Relaxed structures from a DFT study of interstitial H in amorphous InGaZnO4 of low density (4.75 g/cm³)

They can include metastable forms and reference structures, such as a clean host or a free molecule. Learned potentials proposed many of the starting structures, and made any amorphous part.

A periodic cell (24 Ga, 1 H, 24 In, 96 O and 24 Zn atoms, net moment 1 μB), relaxed in r2SCAN:
169
Lattice="13.9141 0 0 0 13.9141 0 0 0 13.9141" pbc="T T T"
O 6.26 9.01 0.118
Zn 7.724 13.762 0.06
O 11.046 8.806 0.228
O 3.623 5.884 0.279
Zn 2.278 9.872 0.335
Zn 4.775 1.423 0.359
O 6.773 1.564 0.513
In 7.319 7.207 0.536
In 11.059 10.933 0.641
O 6.65 12.293 0.594
O 4.054 13.568 0.608
In 13.258 8.449 0.792
O 0.338 5.605 0.909
O 1.426 8.26 0.895
O 8.945 10.695 1.006
O 13.044 10.493 1.235
O 11.366 4.171 1.332
Zn 9.413 4.809 1.263
Zn 2.147 6.509 1.415
O 4.817 3.192 1.56
O 9.025 6.636 1.7
Ga 5.196 12.599 1.655
Zn 5.427 9.06 1.827
O 11.371 0.662 1.853
Zn 10.397 7.95 1.964
Zn 6.653 2.708 2.075
Zn 12.768 5.455 2.093
O 2.124 10.902 2.141
O 12.255 7.395 2.344
O 6.329 7.351 2.441
O 8.023 4.175 2.502
In 11.581 2.546 2.631
O 10.719 11.852 2.612
O 5.015 10.921 2.689
O 3.865 8.46 2.777
Ga 9.121 10.886 2.817
In 0.208 11.217 2.841
Zn 4.048 4.096 3.046
O 2.83 5.671 3.089
Zn 7.637 6.075 3.175
Ga 11.611 13.31 3.186
O 9.748 9.231 3.284
Ga 3.291 10.123 3.315
O 5.631 13.404 3.297
O 13.455 13.073 3.383
O 13.41 2.425 3.551
O 6.974 2.06 3.89
O 10.057 2.706 4.026
O 12.492 5.154 3.986
In 4.718 6.966 3.954
O 7.913 11.482 4.038
Ga 6.102 11.77 4.036
Ga 8.326 3.308 4.12
O 5.611 5.089 4.184
Zn 12.603 7.1 4.337
O 3.88 2.841 4.566
O 0.682 7.318 4.592
In 5.291 1.23 4.742
Ga 1.825 5.869 4.659
O 8.522 6.704 4.726
O 13.861 10.282 4.672
O 11.505 0.28 4.788
In 13.596 0.757 4.921
Ga 13.281 3.78 4.877
O 2.783 9.774 5.017
In 9.547 8.391 5.135
Ga 1.119 8.98 5.242
O 1.073 4.33 5.288
O 11.496 7.964 5.638
O 5.476 11.044 5.593
O 8.181 4.157 5.705
O 3.374 6.178 5.654
O 1.454 1.131 5.807
In 10.659 1.861 5.845
Zn 2.21 2.837 5.817
O 5.769 7.495 5.842
O 4.321 13.703 5.806
In 4.679 4.352 5.965
Zn 8.399 11.472 5.988
O 12.543 2.614 6.113
Zn 13.818 11.625 6.174
In 7.366 6.091 6.29
O 8.215 9.507 6.314
H 13.347 13.192 6.358
O 1.681 12.155 6.461
In 6.032 9.356 6.745
O 5.703 2.075 6.792
O 9.843 12.365 6.828
Ga 5.343 12.546 6.783
O 7.128 12.811 6.835
Zn 2.583 13.82 6.767
O 9.024 1.504 6.955
Zn 3.948 7.222 7.143
Zn 12.046 8.921 7.139
O 1.193 8.999 7.078
In 7.493 2.965 7.221
O 12.551 10.797 7.248
O 3.313 3.49 7.305
In 2.758 10.57 7.268
O 6.097 4.85 7.471
O 4.131 9.071 7.613
O 8.573 6.815 7.892
In 8.645 13.656 8.015
Ga 4.346 2.229 8.13
O 4.18 11.945 8.052
Zn 8.567 8.777 8.247
In 10.976 11.528 8.346
O 10.36 9.386 8.434
O 3.424 0.708 8.487
O 6.829 9.517 8.702
O 8.604 3.749 8.751
Ga 0.669 9.096 8.838
O 4.077 6.602 8.932
O 12.874 8.468 8.904
Ga 8.62 5.552 9.208
O 1.536 10.717 9.19
O 7.77 0.792 9.632
O 5.196 2.975 9.629
In 5.266 5.136 9.639
O 9.846 12.82 9.56
O 6.161 12.266 9.761
In 4.209 13.223 9.78
Zn 3.65 8.162 9.89
Ga 11.501 9.144 9.933
Ga 5.904 10.451 9.962
Zn 8.156 2.573 10.122
O 1.621 8.116 10.061
O 7.126 5.766 10.291
O 4.12 10.012 10.383
O 11.635 10.902 10.36
O 9.756 5.3 10.646
Ga 2.413 10.739 10.808
Ga 7.072 13.467 10.819
O 5.456 0.428 11.247
O 10.951 7.956 11.174
Ga 5.462 2.286 11.341
Zn 11.292 6.111 11.318
O 3.001 12.447 11.289
In 10.085 11.942 11.41
O 4.53 5.088 11.64
O 7.214 3.023 11.713
O 6.357 10.122 11.721
Ga 1.112 8.158 11.828
O 3.934 7.971 11.988
In 8.128 5.3 12.067
O 1.57 6.306 12.131
O 8.08 12.659 12.11
O 9.323 10.175 12.244
O 1.588 9.897 12.258
Ga 3.397 6.282 12.412
O 12.354 5.083 12.495
Ga 9.966 8.517 12.631
Ga 4.914 9.38 12.599
O 13.415 7.718 12.696
O 4.418 2.566 12.786
O 8.66 7.263 12.83
Zn 3.711 12.457 13.031
O 12.101 2.154 13.061
Ga 0.009 5.92 13.075
O 11.199 12.448 13.133
Zn 8.187 2.493 13.347
O 9.492 4.049 13.332
In 7.569 10.783 13.306
Ga 11.38 3.742 13.359
O 9.208 0.912 13.513
O 3.98 10.608 13.641
In 11.173 0.502 13.701
In 4.973 4.373 13.689
O 6.85 5.287 13.744

A periodic cell (24 Ga, 1 H, 24 In, 96 O and 24 Zn atoms, net moment 1 μB), relaxed in HSE06:
169
Lattice="13.9141 0 0 0 13.9141 0 0 0 13.9141" pbc="T T T"
O 9.264 0.94 0.043
O 10.997 8.861 0.204
O 6.28 9.015 0.164
Zn 7.725 13.769 0.176
Zn 4.724 1.442 0.347
O 3.6 5.902 0.28
Zn 2.23 9.846 0.298
O 6.72 1.56 0.501
In 7.315 7.182 0.53
In 11.056 10.978 0.642
O 6.588 12.3 0.572
O 3.998 13.579 0.609
In 13.216 8.458 0.752
O 0.318 5.57 0.899
O 1.373 8.259 0.922
O 8.961 10.892 0.993
O 13.047 10.523 1.144
O 11.378 4.118 1.344
Zn 9.427 4.767 1.273
Zn 2.1 6.478 1.423
O 4.784 3.207 1.553
Ga 5.156 12.627 1.649
O 9.025 6.605 1.673
Zn 10.368 7.96 1.924
Zn 5.482 9.049 1.909
O 11.711 0.525 1.968
Zn 6.62 2.702 2.068
Zn 12.735 5.466 2.091
O 2.129 10.925 2.094
O 12.233 7.417 2.299
O 6.335 7.312 2.442
O 8.029 4.146 2.507
In 11.592 2.477 2.613
O 5.015 10.944 2.681
O 10.781 11.823 2.71
Ga 9.126 10.935 2.816
In 0.21 11.122 2.765
O 3.911 8.489 2.898
Zn 4.015 4.073 3.065
O 2.814 5.663 3.101
Zn 7.682 6.061 3.168
O 9.629 9.225 3.217
Ga 3.303 10.167 3.285
O 5.587 13.425 3.292
Ga 11.68 13.231 3.388
O 13.399 2.489 3.589
O 6.931 2.05 3.891
O 13.469 12.77 3.921
O 10.043 2.588 3.99
O 12.483 5.242 4
In 4.749 6.928 3.974
O 7.911 11.539 4.028
Ga 6.101 11.806 4.018
Ga 8.321 3.252 4.106
O 5.579 5.045 4.192
Zn 12.619 7.2 4.314
O 13.736 10.037 4.473
O 3.828 2.835 4.607
O 0.719 7.305 4.615
Ga 1.842 5.857 4.682
O 8.529 6.697 4.736
In 5.249 1.252 4.758
Ga 13.245 3.88 4.893
O 11.593 0.268 4.965
In 13.585 0.943 5.025
O 2.623 10.06 4.96
In 9.516 8.411 5.085
Ga 1.125 8.98 5.217
O 1.055 4.339 5.325
H 1.942 12.042 5.464
O 11.463 8.05 5.595
O 5.48 11.074 5.575
O 8.21 4.126 5.684
O 3.391 6.176 5.667
Zn 13.494 11.571 5.707
O 5.803 7.476 5.848
O 4.259 13.714 5.786
In 10.63 1.894 5.87
Zn 2.182 2.853 5.904
O 1.384 1.138 6.014
In 4.669 4.354 5.979
Zn 8.36 11.496 5.995
O 12.5 2.698 6.119
In 7.395 6.072 6.3
O 8.201 9.516 6.287
O 1.513 12.169 6.321
In 6.048 9.366 6.702
O 5.69 2.07 6.818
O 9.801 12.386 6.835
Ga 5.295 12.557 6.763
O 7.075 12.806 6.891
Zn 2.624 13.877 6.914
O 9.007 1.51 6.971
Zn 4.001 7.235 7.145
O 1.192 9.033 7.051
Zn 11.995 9.038 7.095
In 7.483 2.975 7.209
O 12.52 10.933 7.152
O 3.326 3.521 7.348
In 2.695 10.576 7.338
O 4.122 9.124 7.443
O 6.11 4.842 7.455
O 8.56 6.807 7.914
O 3.982 12.111 7.973
In 8.625 13.664 8.021
Ga 4.367 2.276 8.18
Zn 8.55 8.781 8.229
In 10.986 11.582 8.332
O 10.329 9.448 8.418
O 3.414 0.785 8.583
O 8.595 3.742 8.746
O 6.8 9.528 8.686
Ga 0.622 9.092 8.803
O 4.132 6.64 8.937
O 12.828 8.507 8.855
Ga 8.623 5.535 9.221
O 1.481 10.722 9.171
O 7.737 0.766 9.63
O 9.867 12.86 9.558
O 5.225 3.012 9.665
In 5.273 5.158 9.674
O 6.077 12.248 9.783
In 4.173 13.242 9.819
Zn 3.612 8.133 9.943
Ga 11.464 9.167 9.902
O 1.571 8.11 10.027
Ga 5.868 10.422 9.971
Zn 8.175 2.544 10.109
O 4.056 10.016 10.225
O 7.139 5.727 10.319
O 11.623 10.919 10.339
O 9.766 5.302 10.65
Ga 2.391 10.726 10.785
Ga 7.031 13.455 10.821
O 5.429 0.432 11.247
O 10.939 7.982 11.16
Zn 11.306 6.129 11.304
O 2.963 12.426 11.289
Ga 5.494 2.283 11.362
In 10.092 11.967 11.396
O 4.502 5.129 11.647
O 7.267 2.947 11.734
O 6.287 10.154 11.748
Ga 1.044 8.146 11.787
O 3.948 8 11.999
In 8.158 5.287 12.084
O 1.554 6.324 12.125
O 8.09 12.74 12.128
O 1.552 9.869 12.215
O 9.27 10.203 12.204
Ga 3.377 6.315 12.426
O 12.354 5.056 12.478
Ga 9.93 8.549 12.599
O 13.38 7.688 12.687
Ga 4.938 9.357 12.704
O 4.417 2.6 12.77
O 8.649 7.271 12.826
O 12.075 2.107 13.1
Ga 0.001 5.894 13.071
Zn 3.649 12.438 13.051
O 11.199 12.465 13.118
O 9.505 4.028 13.33
In 7.564 10.844 13.29
Zn 8.223 2.431 13.379
Ga 11.39 3.716 13.358
O 3.933 10.589 13.641
In 4.947 4.394 13.69
O 6.83 5.288 13.716
In 11.216 0.461 13.829

A periodic cell (24 Ga, 1 H, 24 In, 96 O and 24 Zn atoms, charge -1), relaxed in r2SCAN:
169
Lattice="13.9141 0 0 0 13.9141 0 0 0 13.9141" pbc="T T T"
Zn 7.731 13.756 0.047
O 6.259 9 0.106
O 11.038 8.788 0.228
O 3.581 5.867 0.272
Zn 2.27 9.868 0.337
Zn 4.785 1.418 0.363
O 6.78 1.561 0.532
In 7.319 7.2 0.546
In 11.042 10.921 0.611
O 6.655 12.292 0.58
O 4.066 13.563 0.614
In 13.249 8.439 0.808
O 0.322 5.603 0.911
O 1.416 8.254 0.902
O 8.927 10.644 1.007
O 13.023 10.481 1.234
Zn 9.448 4.787 1.323
O 11.376 4.08 1.356
Zn 2.13 6.507 1.43
O 4.803 3.195 1.562
O 11.417 0.67 1.702
O 9.032 6.625 1.71
Ga 5.212 12.598 1.661
Zn 5.424 9.075 1.811
Zn 10.396 7.948 1.974
Zn 6.639 2.718 2.083
Zn 12.755 5.406 2.101
O 2.111 10.897 2.133
O 12.246 7.366 2.342
O 6.336 7.375 2.449
O 7.981 4.204 2.502
O 10.691 11.863 2.558
In 11.579 2.444 2.722
O 3.863 8.459 2.747
O 5.015 10.924 2.693
Ga 9.118 10.873 2.812
In 0.189 11.208 2.848
Zn 4.05 4.109 3.058
O 2.822 5.68 3.101
Ga 11.619 13.325 3.055
Zn 7.64 6.108 3.188
O 9.766 9.232 3.302
Ga 3.275 10.113 3.305
O 13.434 13.077 3.315
O 5.649 13.405 3.299
O 13.453 2.418 3.566
O 6.979 2.068 3.895
O 12.535 5.157 4.002
In 4.709 6.991 3.96
O 7.919 11.477 4.04
Ga 6.105 11.768 4.045
O 10.05 2.891 4.052
Ga 8.287 3.361 4.131
O 5.597 5.112 4.191
Zn 12.621 7.097 4.339
O 11.414 0.531 4.479
O 3.908 2.855 4.575
O 0.687 7.349 4.598
Ga 1.812 5.89 4.673
O 8.53 6.704 4.748
O 13.838 10.303 4.681
In 5.3 1.234 4.76
Ga 13.311 3.762 4.88
In 13.568 0.704 4.965
O 2.792 9.747 5.004
In 9.568 8.386 5.156
O 1.089 4.344 5.314
Ga 1.103 9.022 5.273
O 11.513 7.952 5.65
O 5.501 11.049 5.609
O 8.124 4.173 5.732
O 3.368 6.198 5.664
O 1.483 1.128 5.756
In 10.642 1.924 5.82
Zn 2.217 2.826 5.808
O 5.769 7.513 5.832
O 4.365 13.694 5.829
In 4.666 4.377 5.978
Zn 8.434 11.463 5.992
O 12.534 2.627 6.126
Zn 13.787 11.738 6.185
H 13.101 13.271 6.222
In 7.346 6.11 6.308
O 8.225 9.503 6.32
O 1.713 12.132 6.498
Zn 2.575 13.807 6.74
O 5.708 2.062 6.812
In 6.032 9.359 6.756
O 9.911 12.339 6.811
Ga 5.385 12.546 6.813
O 9.033 1.504 6.949
O 7.18 12.795 6.863
O 1.253 8.938 7.104
Zn 12.096 8.907 7.144
In 7.485 2.955 7.245
Zn 3.868 7.259 7.157
O 3.314 3.489 7.312
In 2.767 10.593 7.289
O 12.716 10.719 7.397
O 6.078 4.864 7.492
O 4.138 9.085 7.637
O 8.56 6.817 7.911
In 8.72 13.641 8.011
Ga 4.34 2.22 8.134
O 4.269 11.903 8.1
Zn 8.58 8.789 8.255
In 11.079 11.506 8.328
O 10.376 9.377 8.425
O 3.437 0.693 8.495
O 6.836 9.514 8.708
O 8.598 3.747 8.762
Ga 0.626 9.148 8.823
O 4.04 6.606 8.937
O 12.887 8.371 8.941
Ga 8.595 5.55 9.223
O 1.531 10.744 9.208
O 9.939 12.807 9.534
O 7.848 0.777 9.645
O 5.194 2.976 9.631
In 5.241 5.143 9.635
O 6.199 12.266 9.789
In 4.238 13.216 9.786
Zn 3.623 8.172 9.897
Ga 11.512 9.097 9.921
Ga 5.902 10.458 9.955
Zn 8.198 2.561 10.144
O 1.607 8.174 10.064
O 7.102 5.764 10.304
O 4.125 10.012 10.423
O 11.659 10.845 10.381
O 9.731 5.269 10.659
Ga 2.406 10.744 10.818
Ga 7.111 13.471 10.827
O 5.497 0.437 11.245
O 10.919 7.921 11.162
Ga 5.477 2.292 11.338
Zn 11.27 6.082 11.324
O 3.019 12.45 11.299
In 10.1 11.897 11.377
O 4.491 5.075 11.634
O 7.226 3.031 11.716
O 6.368 10.102 11.711
Ga 1.084 8.177 11.819
O 3.928 7.958 11.991
In 8.108 5.287 12.082
O 1.54 6.315 12.115
O 8.11 12.629 12.102
O 1.584 9.907 12.277
O 9.332 10.154 12.253
Ga 3.365 6.278 12.406
O 12.331 5.094 12.529
Ga 9.964 8.492 12.63
Ga 4.909 9.377 12.577
O 13.399 7.734 12.702
O 4.429 2.555 12.785
O 8.65 7.248 12.837
O 12.032 2.168 12.857
Zn 3.722 12.441 13.043
Ga 13.905 5.935 13.081
O 11.195 12.434 13.101
In 7.57 10.766 13.297
Zn 8.182 2.506 13.37
Ga 11.366 3.725 13.373
O 9.476 4.059 13.371
O 9.189 0.911 13.454
In 11.167 0.515 13.577
O 3.987 10.594 13.647
In 4.945 4.373 13.688
O 6.812 5.296 13.741

A periodic cell (24 Ga, 1 H, 24 In, 96 O and 24 Zn atoms, charge -1), relaxed in HSE06:
169
Lattice="13.9141 0 0 0 13.9141 0 0 0 13.9141" pbc="T T T"
O 6.277 8.998 0.119
Zn 7.724 13.757 0.082
O 11.026 8.824 0.218
O 3.564 5.84 0.266
Zn 2.255 9.847 0.342
Zn 4.765 1.429 0.363
O 6.764 1.564 0.529
In 7.318 7.188 0.532
In 11.066 10.943 0.614
O 6.634 12.285 0.571
O 4.058 13.562 0.616
In 13.245 8.445 0.814
O 0.311 5.559 0.901
O 1.399 8.234 0.916
O 8.948 10.729 0.984
O 13.033 10.478 1.245
O 11.378 4.053 1.344
Zn 9.45 4.774 1.308
Zn 2.105 6.466 1.427
O 4.796 3.21 1.556
O 11.481 0.666 1.699
O 9.039 6.619 1.683
Ga 5.206 12.605 1.665
Zn 5.467 9.075 1.843
Zn 10.393 7.959 1.952
Zn 6.626 2.719 2.082
Zn 12.743 5.399 2.1
O 2.114 10.881 2.136
O 12.241 7.365 2.324
O 6.355 7.356 2.437
O 7.991 4.197 2.501
O 10.725 11.864 2.566
In 11.588 2.434 2.719
O 5.024 10.932 2.7
O 3.905 8.464 2.782
Ga 9.132 10.905 2.795
In 0.206 11.209 2.849
Zn 4.035 4.107 3.064
O 2.801 5.677 3.114
Ga 11.655 13.326 3.056
Zn 7.68 6.117 3.176
O 9.726 9.239 3.271
Ga 3.289 10.113 3.306
O 13.467 13.075 3.318
O 5.648 13.41 3.295
O 13.44 2.427 3.587
O 6.968 2.067 3.896
O 10.047 2.846 4.038
O 12.532 5.162 4.004
In 4.727 6.987 3.972
O 7.936 11.504 4.025
Ga 6.121 11.785 4.039
Ga 8.293 3.341 4.118
O 5.569 5.109 4.196
Zn 12.617 7.101 4.343
O 11.438 0.523 4.482
O 3.912 2.857 4.59
O 0.684 7.357 4.623
Ga 1.811 5.901 4.688
O 13.847 10.309 4.672
In 5.296 1.249 4.776
O 8.536 6.71 4.754
Ga 13.3 3.775 4.897
In 13.586 0.708 4.962
O 2.779 9.777 4.995
In 9.551 8.405 5.125
O 1.077 4.358 5.327
Ga 1.109 9.036 5.275
O 11.488 7.984 5.627
O 5.548 11.065 5.609
O 8.123 4.171 5.707
O 3.371 6.209 5.67
O 1.487 1.136 5.757
In 10.654 1.909 5.81
Zn 2.21 2.84 5.822
O 5.797 7.521 5.819
O 4.384 13.701 5.83
In 4.658 4.391 5.982
Zn 8.428 11.482 5.995
O 12.512 2.652 6.138
Zn 13.786 11.736 6.194
H 13.107 13.3 6.218
In 7.351 6.108 6.301
O 8.233 9.509 6.309
O 1.708 12.132 6.536
In 6.039 9.362 6.743
Zn 2.581 13.806 6.739
O 5.725 2.062 6.825
O 9.91 12.343 6.83
Ga 5.395 12.55 6.817
O 7.186 12.804 6.897
O 9.054 1.511 6.95
O 1.258 8.947 7.105
Zn 12.064 8.916 7.145
In 7.499 2.959 7.216
Zn 3.861 7.274 7.168
O 3.328 3.492 7.313
In 2.763 10.602 7.314
O 12.68 10.733 7.382
O 6.079 4.87 7.471
O 4.145 9.107 7.584
O 8.542 6.806 7.913
In 8.741 13.65 8.013
Ga 4.352 2.228 8.139
O 4.261 11.926 8.093
Zn 8.571 8.781 8.245
In 11.072 11.511 8.34
O 10.364 9.383 8.441
O 3.452 0.703 8.504
O 8.579 3.739 8.75
O 6.826 9.521 8.698
Ga 0.63 9.119 8.822
O 4.059 6.614 8.942
O 12.877 8.379 8.933
Ga 8.58 5.535 9.215
O 1.527 10.711 9.222
O 9.952 12.81 9.543
O 7.86 0.754 9.644
O 5.186 2.995 9.637
In 5.237 5.145 9.642
O 6.165 12.248 9.821
In 4.226 13.217 9.788
Zn 3.603 8.14 9.946
Ga 11.507 9.1 9.921
Ga 5.888 10.438 9.962
Zn 8.211 2.54 10.13
O 1.584 8.139 10.073
O 7.098 5.742 10.308
O 4.111 9.989 10.402
O 11.651 10.843 10.385
O 9.722 5.273 10.645
Ga 2.408 10.731 10.824
Ga 7.1 13.46 10.819
O 5.495 0.447 11.217
O 10.938 7.926 11.173
Ga 5.483 2.294 11.331
Zn 11.274 6.075 11.291
O 3.019 12.436 11.296
In 10.103 11.896 11.379
O 4.475 5.081 11.63
O 7.24 3.007 11.704
O 6.35 10.1 11.724
Ga 1.061 8.165 11.825
O 3.935 7.948 12.018
In 8.118 5.291 12.076
O 1.528 6.311 12.123
O 8.113 12.648 12.102
O 9.306 10.154 12.221
O 1.574 9.888 12.271
Ga 3.349 6.269 12.412
O 12.328 5.081 12.51
Ga 9.958 8.505 12.62
Ga 4.919 9.361 12.611
O 13.395 7.718 12.728
O 12.004 2.153 12.826
O 4.438 2.565 12.776
O 8.655 7.248 12.834
Ga 13.895 5.916 13.082
Zn 3.699 12.424 13.056
O 11.203 12.438 13.093
In 7.573 10.785 13.284
Zn 8.187 2.481 13.354
Ga 11.366 3.715 13.357
O 9.478 4.054 13.356
In 11.177 0.509 13.586
O 9.207 0.906 13.559
O 3.969 10.575 13.644
In 4.94 4.374 13.678
O 6.8 5.304 13.71

A periodic cell (24 Ga, 24 In, 96 O and 24 Zn atoms), relaxed in r2SCAN:
168
Lattice="13.9141 0 0 0 13.9141 0 0 0 13.9141" pbc="T T T"
O 6.282 9.006 0.109
Zn 7.731 13.755 0.098
O 11.043 8.81 0.226
Zn 4.767 1.41 0.345
O 3.633 5.883 0.264
Zn 2.29 9.846 0.308
O 6.757 1.553 0.499
In 7.327 7.193 0.527
In 11.078 10.937 0.645
O 6.634 12.287 0.585
O 4.04 13.558 0.603
In 13.262 8.447 0.771
O 0.345 5.594 0.899
O 1.427 8.255 0.906
O 8.968 10.77 1.006
Zn 9.41 4.798 1.241
O 13.072 10.502 1.185
O 11.367 4.18 1.321
Zn 2.156 6.5 1.403
O 4.824 3.184 1.55
Ga 5.183 12.59 1.65
O 9.028 6.619 1.693
Zn 5.441 9.042 1.816
O 11.446 0.61 1.911
Zn 10.398 7.937 1.957
Zn 6.658 2.688 2.068
Zn 12.775 5.461 2.085
O 2.164 10.905 2.103
O 12.262 7.401 2.328
O 6.335 7.327 2.427
O 8.051 4.141 2.498
In 11.574 2.54 2.589
O 5.032 10.907 2.678
O 10.774 11.818 2.657
O 3.877 8.445 2.766
Ga 9.144 10.895 2.823
In 0.247 11.19 2.798
Zn 4.06 4.076 3.041
O 2.849 5.653 3.071
Zn 7.64 6.04 3.167
O 9.72 9.216 3.262
Ga 3.311 10.115 3.29
Ga 11.672 13.262 3.254
O 5.621 13.394 3.291
O 13.53 13.041 3.42
O 13.417 2.472 3.489
O 6.975 2.04 3.883
In 4.73 6.948 3.939
O 10.065 2.589 4.011
O 12.476 5.172 3.975
O 7.924 11.493 4.032
Ga 6.112 11.763 4.024
Ga 8.354 3.259 4.11
O 5.63 5.076 4.176
Zn 12.602 7.12 4.328
O 3.884 2.83 4.565
Ga 1.844 5.83 4.641
O 0.695 7.266 4.58
O 13.842 10.162 4.555
In 5.292 1.214 4.741
O 8.514 6.708 4.711
In 13.678 0.817 4.813
O 11.651 0.176 4.902
Ga 13.272 3.801 4.854
O 2.779 9.781 4.989
In 9.539 8.393 5.127
Ga 1.146 8.93 5.187
O 1.078 4.302 5.27
O 3.386 6.153 5.641
O 11.484 7.959 5.633
O 5.471 11.043 5.579
O 8.207 4.147 5.676
In 10.704 1.784 5.842
Zn 2.219 2.825 5.84
O 5.763 7.488 5.838
O 4.296 13.703 5.802
O 1.431 1.128 5.853
In 4.696 4.333 5.955
Zn 8.384 11.471 5.989
O 12.559 2.615 6.071
Zn 13.868 11.389 6.15
In 7.373 6.082 6.275
O 8.2 9.506 6.304
O 1.6 12.172 6.477
In 6.007 9.357 6.737
O 5.725 2.063 6.786
O 9.813 12.385 6.823
Ga 5.327 12.548 6.769
O 7.109 12.826 6.813
Zn 2.565 13.798 6.793
O 9.049 1.494 6.946
O 1.111 9.076 7.025
Zn 3.971 7.207 7.121
Zn 12.029 8.936 7.131
In 7.521 2.96 7.196
In 2.733 10.604 7.244
O 12.46 10.827 7.178
O 3.335 3.481 7.308
O 6.117 4.835 7.455
O 4.086 9.071 7.578
O 8.572 6.811 7.879
In 8.617 13.658 8.014
Ga 4.37 2.214 8.126
O 4.185 11.939 8.05
Zn 8.554 8.772 8.236
In 10.947 11.53 8.335
O 10.339 9.386 8.443
O 3.435 0.703 8.491
O 8.619 3.747 8.736
O 6.809 9.502 8.69
Ga 0.666 9.086 8.817
O 4.109 6.602 8.912
O 12.87 8.468 8.901
Ga 8.634 5.549 9.196
O 1.537 10.7 9.183
O 7.762 0.799 9.631
O 5.218 2.964 9.625
In 5.278 5.126 9.63
O 9.809 12.805 9.562
O 6.185 12.267 9.758
In 4.225 13.214 9.778
Zn 3.661 8.165 9.859
Ga 11.501 9.15 9.925
O 1.629 8.088 10.02
Ga 5.913 10.455 9.956
Zn 8.144 2.585 10.105
O 7.14 5.748 10.283
O 4.131 10.008 10.371
O 11.635 10.91 10.35
O 9.772 5.304 10.633
Ga 2.422 10.73 10.794
Ga 7.086 13.468 10.827
O 10.962 7.964 11.175
O 5.46 0.417 11.252
Ga 5.467 2.275 11.34
Zn 11.306 6.119 11.31
O 3.007 12.435 11.28
In 10.094 11.942 11.411
O 4.54 5.077 11.629
O 7.225 3.002 11.717
O 6.369 10.133 11.716
Ga 1.111 8.138 11.786
O 3.963 7.96 11.963
In 8.144 5.29 12.058
O 1.582 6.297 12.116
O 8.102 12.693 12.133
O 1.599 9.868 12.233
O 9.322 10.178 12.246
Ga 3.411 6.279 12.395
O 12.366 5.07 12.478
Ga 9.968 8.519 12.625
Ga 4.932 9.372 12.584
O 13.424 7.704 12.68
O 4.414 2.562 12.776
O 8.671 7.255 12.824
Zn 3.714 12.443 13.024
O 12.117 2.139 13.122
Ga 0.021 5.908 13.064
O 11.217 12.447 13.131
Zn 8.197 2.468 13.345
Ga 11.39 3.736 13.349
O 9.503 4.035 13.311
In 7.577 10.793 13.309
O 3.988 10.591 13.623
O 9.234 0.924 13.67
In 4.98 4.365 13.68
O 6.863 5.272 13.735
In 11.196 0.479 13.754
